Relaxed structures: In0.1875Ga0.8125As0.6875Sb0.3125/In0.1875Al0.625Ga0.1875As0.375Sb0.625 on InP(001)

Each layer is strained to the substrate's lattice, and an alloy is one quasirandom cell.

Bulk In0.1875Al0.625Ga0.1875As0.375Sb0.625, strained in its (001) plane (10 Al, 6 As, 3 Ga, 3 In and 10 Sb atoms), relaxed in r2SCAN+rVV10:
32
Lattice="8.3226 0 0 0 8.3226 0 0 0 12.365" pbc="T T T"
Al 4.22 0.09 0.631
In 8.29 0.069 0.64
Al 4.296 4.081 0.736
Ga 8.186 4.103 0.739
Sb 2.067 4.196 2.18
As 6.236 4.138 2.268
Sb 2.178 8.263 2.258
Sb 6.167 0.014 2.385
Al 6.239 2.223 3.815
Al 6.228 6.093 3.779
In 2.091 2.089 3.947
Al 2.084 6.21 3.887
Sb 4.202 6.191 5.461
Sb 8.271 6.208 5.457
Sb 4.296 2.128 5.558
Sb 8.201 2.117 5.551
Al 4.312 8.308 7.046
Ga 8.175 8.312 7.043
Ga 8.288 4.176 7.139
Al 4.183 4.176 7.156
As 2.084 4.202 8.457
Sb 2.07 8.276 8.47
As 6.241 0.036 8.585
As 6.227 4.144 8.558
Al 6.226 6.235 9.854
Al 6.234 2.117 10.033
Al 2.098 6.11 9.957
In 2.089 2.188 10.14
Sb 8.279 6.124 11.449
As 8.186 2.212 11.538
Sb 4.208 6.213 11.524
As 4.301 2.118 11.602

A superlattice of the two layers (15 Al, 25 As, 24 Ga, 9 In and 23 Sb atoms), relaxed in r2SCAN:
96
Lattice="8.3226 0 0 0 8.3226 0 0 0 36.1508" pbc="T T T"
In 0.072 8.28 0.792
Ga 4.107 8.289 0.816
Ga 4.161 4.181 0.947
Ga 8.321 4.184 0.948
As 2.098 4.163 2.319
As 6.224 4.175 2.334
As 2.175 8.316 2.331
Sb 6.167 8.308 2.399
Ga 2.125 2.083 3.712
Ga 2.119 6.236 3.701
Ga 6.208 2.195 3.814
Ga 6.219 6.126 3.803
As 0.023 6.158 5.045
As 0.034 2.166 5.069
As 4.15 6.228 5.15
As 4.133 2.085 5.215
Ga 0.079 4.179 6.48
Ga 4.074 4.197 6.526
In 8.302 8.31 6.549
Ga 4.17 8.27 6.597
As 2.067 4.273 7.9
Sb 6.242 4.168 8.009
As 2.152 8.199 8.007
As 6.166 8.291 8.1
In 2.116 2.117 9.348
Ga 2.033 6.191 9.447
Ga 6.192 1.995 9.493
Ga 6.302 6.299 9.572
As 0.046 6.159 10.932
Sb 8.276 2.157 11.019
Sb 4.187 2.08 11.148
Sb 4.123 6.245 11.057
In 0.134 8.21 12.543
Ga 8.322 4.269 12.557
Ga 4.177 4.193 12.66
Ga 4.04 8.301 12.668
As 2.082 4.194 13.988
As 6.257 4.212 13.997
Sb 6.195 8.304 14.113
As 2.144 8.312 14.206
Ga 2.091 2.168 15.453
Ga 6.249 2.225 15.464
Ga 6.225 6.124 15.52
Ga 2.12 6.173 15.493
As 0.001 2.227 16.812
As 8.32 6.112 16.807
As 4.177 2.157 16.874
As 4.185 6.183 16.913
Al 4.201 0.01 18.172
In 8.303 0.002 18.201
Al 4.241 4.167 18.34
Ga 8.272 4.18 18.318
Sb 2.077 4.235 19.838
As 6.255 4.168 19.787
Sb 2.184 8.23 19.828
Sb 6.157 0.017 19.918
Al 6.241 2.243 21.332
Al 6.233 6.102 21.328
In 2.095 2.063 21.506
Al 2.091 6.239 21.519
Sb 4.23 6.201 23.042
Sb 8.255 6.221 23.03
Sb 4.31 2.134 23.099
Sb 8.192 2.118 23.089
Al 4.319 0.002 24.604
Ga 8.161 0.003 24.6
Al 4.186 4.172 24.713
Ga 8.284 4.174 24.688
As 2.081 4.199 26.01
Sb 2.065 8.279 26.013
As 6.24 0.044 26.141
As 6.229 4.139 26.114
Al 6.227 6.24 27.396
Al 2.091 6.113 27.505
Al 6.236 2.111 27.583
In 2.081 2.181 27.693
Sb 8.268 6.133 29.001
As 4.305 2.103 29.137
As 8.175 2.205 29.095
Sb 4.211 6.225 29.059
Al 4.216 0.089 30.552
In 8.282 0.07 30.577
Al 4.312 4.077 30.603
Ga 8.147 4.105 30.648
Sb 2.081 4.191 31.994
As 6.196 4.135 32.198
Sb 2.179 8.273 32.187
Sb 6.152 0.011 32.325
Al 6.198 6.09 33.726
Al 2.112 6.152 33.728
In 2.105 2.152 33.82
Al 6.196 2.219 33.76
Sb 0.001 6.091 35.281
Sb 8.219 2.21 35.411
Sb 4.149 6.178 35.402
Sb 4.244 2.126 35.519
